Relaxed point defects in GaAl3Sb4 (I-42m)

Each is one defect in a periodic cell, named by the atoms that it adds and removes. Nearby atoms may have rearranged, and its site needn't be the most stable one. Unless it was free, the lattice is the bulk crystal's, which may come from another functional.

Sb in place of one Al atom (Al47Ga16Sb65, charge +2), relaxed in r2SCAN+rVV10:
128
Lattice="0 -12.3091 -12.2551 -12.3091 0 -12.2551 12.3091 0 -12.2551" pbc="T T T"
Sb -1.668 -10.646 -32.259
Sb -4.64 -10.761 -29.107
Sb -1.549 -7.673 -29.106
Sb 1.645 -10.663 -29.01
Al -3.118 -12.249 -27.529
Al -0.06 -9.192 -27.528
Sb -7.693 -10.783 -26.039
Sb -1.533 -10.777 -26.005
Sb 4.625 -10.765 -26.035
Sb -4.627 -7.687 -26.036
Sb 1.545 -7.687 -26.036
Sb -1.528 -4.621 -26.041
Ga -6.153 -12.298 -24.514
Al -3.09 -9.219 -24.492
Al 3.073 -9.237 -24.494
Ga -0.01 -6.157 -24.513
Sb -10.785 -10.784 -23.005
Sb -4.623 -10.783 -22.978
Sb 1.531 -10.779 -22.97
Sb 7.678 -10.767 -22.99
Sb -7.685 -7.684 -22.984
Sb -1.526 -7.686 -22.978
Sb 4.626 -7.684 -22.984
Sb -4.625 -4.626 -22.985
Sb 1.544 -4.634 -22.992
Sb -1.525 -1.527 -23.006
Al -9.187 -12.257 -21.489
Al -6.144 -9.22 -21.455
Al -3.088 -6.165 -21.455
Al -0.049 -3.121 -21.487
Al -3.073 -12.303 -21.44
Al -0.006 -9.236 -21.44
Al 6.141 -9.24 -21.444
Al 3.072 -6.168 -21.443
Sb 1.671 -1.667 -20.008
Sb -7.674 -10.764 -19.909
Sb -1.542 -10.767 -19.905
Sb 4.599 -10.765 -19.912
Sb -10.765 -7.678 -19.907
Sb -4.605 -7.705 -19.906
Sb 1.547 -7.71 -19.91
Sb 7.687 -7.69 -19.929
Sb -7.705 -4.609 -19.907
Sb -1.544 -4.634 -19.909
Sb 4.623 -4.621 -19.93
Sb -4.635 -1.548 -19.908
Ga -9.181 -9.184 -18.434
Ga -3.072 -9.237 -18.388
Ga 3.072 -9.239 -18.379
Al -6.154 -6.155 -18.391
Al 0.001 -6.179 -18.38
Al 6.155 -6.155 -18.361
Ga -3.126 -3.128 -18.434
Sb 0.005 -0.002 -18.4
Ga 9.174 -9.175 -18.317
Ga 3.137 -3.135 -18.318
Sb -4.599 -10.762 -16.855
Sb 1.546 -10.765 -16.857
Sb -1.547 -7.709 -16.855
Sb 4.602 -7.706 -16.858
Sb -10.761 -4.602 -16.855
Sb 1.548 -4.636 -16.853
Sb 7.706 -4.603 -16.858
Sb -7.709 -1.55 -16.856
Sb 4.638 -1.547 -16.852
Sb -7.69 -7.693 -16.84
Sb -4.617 -4.618 -16.84
Sb -1.646 -1.642 -16.757
Al 3.075 -12.307 -15.324
Al -6.141 -9.236 -15.319
Al 0.004 -9.235 -15.324
Al 6.138 -9.221 -15.303
Al -3.073 -6.166 -15.32
Al 3.089 -6.167 -15.304
Al -9.234 -6.145 -15.32
Al 9.218 -6.143 -15.303
Al -6.166 -3.075 -15.32
Al 0.058 -3.116 -15.275
Al 6.167 -3.089 -15.304
Al 3.118 -0.058 -15.273
Sb -1.533 -10.776 -13.795
Sb -4.622 -7.686 -13.779
Sb 1.527 -7.691 -13.786
Sb -7.684 -4.627 -13.78
Sb -1.542 -4.624 -13.781
Sb 4.625 -4.624 -13.78
Sb -10.774 -1.537 -13.796
Sb -4.624 -1.545 -13.781
Sb 1.532 -1.532 -13.752
Sb 7.691 -1.528 -13.785
Al -3.072 -9.237 -12.261
Al 3.084 -9.223 -12.259
Ga -6.153 -6.156 -12.255
Ga 0.011 -6.154 -12.258
Ga 6.154 -6.155 -12.255
Al -9.235 -3.075 -12.263
Al 9.224 -3.087 -12.261
Ga 6.154 -0.011 -12.258
Al -3.072 -3.074 -12.241
Al 3.089 -3.089 -12.237
Ga 0 0 -12.224
Sb -1.541 -7.677 -10.735
Sb -4.624 -4.626 -10.729
Sb 1.526 -4.624 -10.723
Sb -7.676 -1.543 -10.737
Sb -1.532 -1.532 -10.716
Sb 4.624 -1.526 -10.723
Al 0.049 -9.191 -9.23
Al -3.071 -6.143 -9.189
Al 3.086 -6.147 -9.199
Al -6.14 -3.071 -9.189
Al 0.004 -3.075 -9.186
Al 6.143 -3.09 -9.2
Al 9.189 -0.054 -9.231
Al 3.072 -0.008 -9.185
Sb -1.546 -4.601 -7.656
Sb -4.598 -1.547 -7.655
Sb 1.541 -1.546 -7.651
Al -0.001 -6.132 -6.124
Ga -3.071 -3.073 -6.123
Ga 3.073 -3.075 -6.134
Al -6.129 0 -6.125
Al 0.001 -0.002 -6.122
Al 6.129 -0.002 -6.125
Sb -1.545 -1.547 -4.601
Al -0.004 -3.078 -3.069
Al -3.074 -0.005 -3.068
Ga 0.001 -0.001 -0.036

Sb in place of one Ga atom (Al48Ga15Sb65, charge +2), relaxed in r2SCAN+rVV10:
128
Lattice="0 -12.3091 -12.2551 -12.3091 0 -12.2551 12.3091 0 -12.2551" pbc="T T T"
Sb -1.547 -10.76 -32.132
Ga 3.074 -9.236 -30.622
Sb -4.606 -10.762 -29.103
Sb 1.548 -10.761 -29.097
Sb -1.546 -7.701 -29.104
Al -3.072 -12.302 -27.567
Al -0.006 -9.235 -27.568
Al 6.142 -9.24 -27.571
Al 3.072 -6.168 -27.572
Sb -7.664 -10.779 -26.034
Sb -1.528 -10.779 -26.032
Sb 4.612 -10.779 -26.039
Sb -4.619 -7.688 -26.028
Sb 1.533 -7.697 -26.04
Sb -1.53 -4.642 -26.034
Al -3.071 -9.235 -24.507
Al 3.074 -9.235 -24.503
Ga 0.001 -6.18 -24.513
Ga 6.155 -6.155 -24.499
Al 9.178 -9.179 -24.449
Al 3.132 -3.129 -24.45
Sb -4.616 -10.779 -22.98
Sb 1.529 -10.781 -22.986
Sb 7.655 -10.778 -22.984
Sb -7.677 -7.678 -22.968
Sb -1.528 -7.69 -22.98
Sb 4.62 -7.684 -22.987
Sb -4.63 -4.631 -22.968
Sb 1.529 -4.648 -22.985
Sb -10.676 -10.675 -22.864
Sb -1.634 -1.627 -22.865
Al 3.074 -12.304 -21.451
Al 0.007 -9.234 -21.451
Al 9.183 -12.245 -21.394
Al -6.143 -9.235 -21.447
Al 6.141 -9.219 -21.435
Al 12.249 -9.183 -21.394
Al -3.072 -6.163 -21.446
Al 3.086 -6.162 -21.435
Al 9.219 -6.146 -21.436
Al 0.059 -3.121 -21.395
Al 6.165 -3.088 -21.436
Al 3.126 -0.058 -21.393
Sb -7.694 -10.75 -19.901
Sb -1.544 -10.763 -19.925
Sb 4.604 -10.764 -19.914
Sb -10.75 -7.696 -19.902
Sb -4.609 -7.698 -19.909
Sb 1.546 -7.704 -19.914
Sb 7.698 -7.7 -19.909
Sb -7.695 -4.612 -19.91
Sb -1.557 -4.61 -19.902
Sb 4.61 -4.609 -19.91
Sb -4.612 -1.558 -19.902
Sb 1.548 -1.546 -19.877
Al 6.157 -12.292 -18.381
Ga -3.072 -9.236 -18.402
Ga 3.091 -9.218 -18.392
Ga 9.217 -9.216 -18.367
Al -6.153 -6.155 -18.377
Al 0.015 -6.153 -18.382
Al 6.154 -6.154 -18.379
Al 12.295 -6.155 -18.381
Ga -3.072 -3.073 -18.367
Ga 3.092 -3.092 -18.368
Ga 9.219 -3.092 -18.395
Al 0 0.001 -18.351
Al 6.155 -0.016 -18.38
Sb 1.546 -10.765 -16.882
Sb -4.616 -10.748 -16.868
Sb -7.7 -7.703 -16.856
Sb -1.561 -7.692 -16.87
Sb 4.61 -7.7 -16.853
Sb -10.745 -4.617 -16.871
Sb -4.607 -4.607 -16.855
Sb 7.7 -4.609 -16.855
Sb -7.689 -1.563 -16.871
Sb 1.546 -4.607 -16.849
Sb -1.548 -1.548 -16.842
Sb 4.607 -1.546 -16.849
Al 3.129 -12.257 -15.37
Al 0.051 -9.184 -15.369
Al 12.259 -3.127 -15.369
Al 9.184 -0.054 -15.369
Al 6.165 -9.22 -15.321
Al 9.221 -6.162 -15.322
Al -3.07 -6.142 -15.317
Al 3.088 -6.147 -15.322
Al -6.14 -3.071 -15.316
Al 0.007 -3.073 -15.313
Al 6.145 -3.09 -15.322
Al 3.073 -0.007 -15.313
Sb -1.654 -10.657 -13.895
Sb -10.652 -1.654 -13.899
Sb -4.632 -7.677 -13.803
Sb 1.531 -7.668 -13.779
Sb -7.675 -4.633 -13.802
Sb -1.531 -4.613 -13.784
Sb 4.621 -4.622 -13.774
Sb -4.61 -1.532 -13.784
Sb 1.53 -1.531 -13.777
Sb 7.667 -1.532 -13.779
Al 3.124 -9.186 -12.297
Ga 6.156 -6.155 -12.259
Ga 0.001 -6.13 -12.258
Al 3.074 -3.075 -12.253
Al 9.188 -3.122 -12.295
Ga -6.127 0.001 -12.258
Ga 0.001 -0.001 -12.255
Ga 6.129 -0.002 -12.259
Al -3.073 -3.075 -12.248
Sb -1.53 -7.658 -10.729
Sb -4.623 -4.623 -10.732
Sb 1.531 -4.619 -10.726
Sb -7.658 -1.528 -10.729
Sb -1.528 -1.529 -10.731
Sb 4.617 -1.53 -10.726
Al 3.075 -6.145 -9.192
Al -0.004 -3.076 -9.196
Al 6.146 -3.073 -9.193
Al -3.073 -0.006 -9.196
Sb -1.545 -4.606 -7.661
Sb -4.604 -1.546 -7.66
Sb 1.547 -1.548 -7.669
Al 0.001 -0.001 -6.154
Ga 3.076 -3.075 -6.148
Sb -1.544 -1.547 -4.628
Sb 0.004 -0.001 -0.016

Ga in place of one Sb atom (Al48Ga17Sb63, charge -2), relaxed in r2SCAN+rVV10:
128
Lattice="0 -12.3091 -12.2551 -12.3091 0 -12.2551 12.3091 0 -12.2551" pbc="T T T"
Sb -1.523 -10.741 -32.202
Ga -3.062 -9.261 -30.657
Sb -4.613 -10.759 -29.11
Sb 1.546 -10.763 -29.133
Sb -1.55 -7.705 -29.12
Al -6.172 -9.255 -27.56
Al -0.001 -9.241 -27.586
Al -3.077 -6.161 -27.573
Sb -1.542 -10.781 -26.043
Sb 4.624 -10.783 -26.043
Sb -7.723 -10.746 -26.017
Sb -4.632 -7.689 -26.041
Sb 1.525 -7.688 -26.044
Sb -1.538 -4.616 -26.042
Al -3.091 -9.238 -24.504
Al 3.078 -9.231 -24.513
Ga -6.165 -6.167 -24.492
Ga -0.001 -6.145 -24.511
Al -3.063 -3.063 -24.485
Al -9.354 -9.349 -24.375
Ga -12.143 -12.142 -24.333
Sb -4.645 -10.784 -22.987
Sb 1.528 -10.781 -22.985
Sb 7.702 -10.78 -22.983
Ga -10.749 -10.749 -22.952
Sb -7.705 -7.705 -23.009
Sb -1.537 -7.685 -22.985
Sb 4.623 -7.684 -22.982
Sb -4.624 -4.624 -22.984
Sb 1.525 -4.609 -22.984
Sb -1.505 -1.505 -23.018
Al -9.361 -12.185 -21.567
Al -12.182 -9.357 -21.568
Al -6.188 -9.235 -21.444
Al -0.007 -9.233 -21.444
Al 6.163 -9.236 -21.449
Al -9.232 -6.187 -21.443
Al -3.085 -6.155 -21.44
Al 3.07 -6.146 -21.449
Al -6.153 -3.082 -21.438
Al -0.017 -3.048 -21.449
Al -3.047 -0.014 -21.448
Sb -7.719 -10.8 -19.936
Sb -1.551 -10.771 -19.91
Sb 4.609 -10.763 -19.908
Sb -10.796 -7.719 -19.935
Sb -4.619 -7.709 -19.916
Sb 1.544 -7.702 -19.908
Sb 7.707 -7.702 -19.91
Sb -7.707 -4.618 -19.915
Sb -1.544 -4.61 -19.913
Sb 4.606 -4.603 -19.911
Sb -4.607 -1.542 -19.911
Sb 1.567 -1.527 -19.945
Al -6.165 -12.293 -18.388
Ga -9.229 -9.231 -18.428
Ga -3.082 -9.228 -18.382
Ga 3.07 -9.239 -18.369
Al -12.293 -6.166 -18.389
Al -6.157 -6.158 -18.379
Al -0.007 -6.155 -18.374
Al 6.149 -6.16 -18.386
Ga -9.227 -3.083 -18.381
Ga -3.079 -3.08 -18.382
Ga 3.05 -3.063 -18.401
Al -6.155 -0.006 -18.374
Al -0.002 -0.003 -18.421
Sb -4.605 -10.768 -16.854
Sb -7.708 -7.709 -16.862
Sb -10.771 -4.604 -16.854
Sb -4.611 -4.61 -16.852
Sb 1.548 -4.612 -16.856
Sb 7.699 -4.61 -16.857
Sb -1.542 -1.541 -16.865
Sb 4.606 -1.55 -16.864
Sb 1.542 -10.765 -16.836
Sb -1.543 -7.71 -16.847
Sb 4.607 -7.702 -16.848
Sb -7.712 -1.541 -16.848
Al -3.061 -12.287 -15.301
Al -6.152 -9.228 -15.323
Al -0.013 -9.238 -15.281
Al -9.231 -6.154 -15.325
Al -3.08 -6.159 -15.315
Al 3.056 -6.169 -15.306
Al -12.289 -3.061 -15.3
Al -6.162 -3.079 -15.316
Al -0.01 -3.085 -15.324
Al 6.15 -3.076 -15.317
Al -9.24 -0.011 -15.28
Al -3.089 -0.011 -15.324
Al 3.07 0.001 -15.331
Sb -4.619 -7.696 -13.774
Sb 1.562 -7.719 -13.766
Sb -7.701 -4.619 -13.777
Sb -1.528 -4.633 -13.777
Sb 4.622 -4.631 -13.784
Sb -4.636 -1.53 -13.776
Sb 1.531 -1.541 -13.788
Sb 7.696 -1.537 -13.787
Sb -1.498 -10.821 -13.749
Sb -10.824 -1.497 -13.75
Al -3.04 -9.238 -12.261
Ga -6.154 -6.15 -12.264
Ga -0.002 -6.2 -12.262
Al -3.084 -3.083 -12.258
Al -9.242 -3.041 -12.262
Ga -6.204 -0.005 -12.261
Ga -0.005 -0.007 -12.262
Ga 6.167 0 -12.255
Al 3.073 -3.089 -12.248
Sb -1.506 -7.717 -10.698
Sb -4.626 -4.626 -10.723
Sb 1.529 -4.645 -10.731
Sb -7.721 -1.508 -10.698
Sb -1.533 -1.537 -10.725
Sb 4.625 -1.534 -10.729
Al -3.066 -6.172 -9.215
Al -6.173 -3.066 -9.215
Al 0.002 -3.093 -9.193
Al -3.092 -0.001 -9.195
Al 3.076 -0.005 -9.188
Sb -1.55 -4.621 -7.657
Sb -4.621 -1.551 -7.656
Sb 1.54 -1.551 -7.653
Ga -3.074 -3.075 -6.131
Al 0 0 -6.113
Sb -1.549 -1.549 -4.591
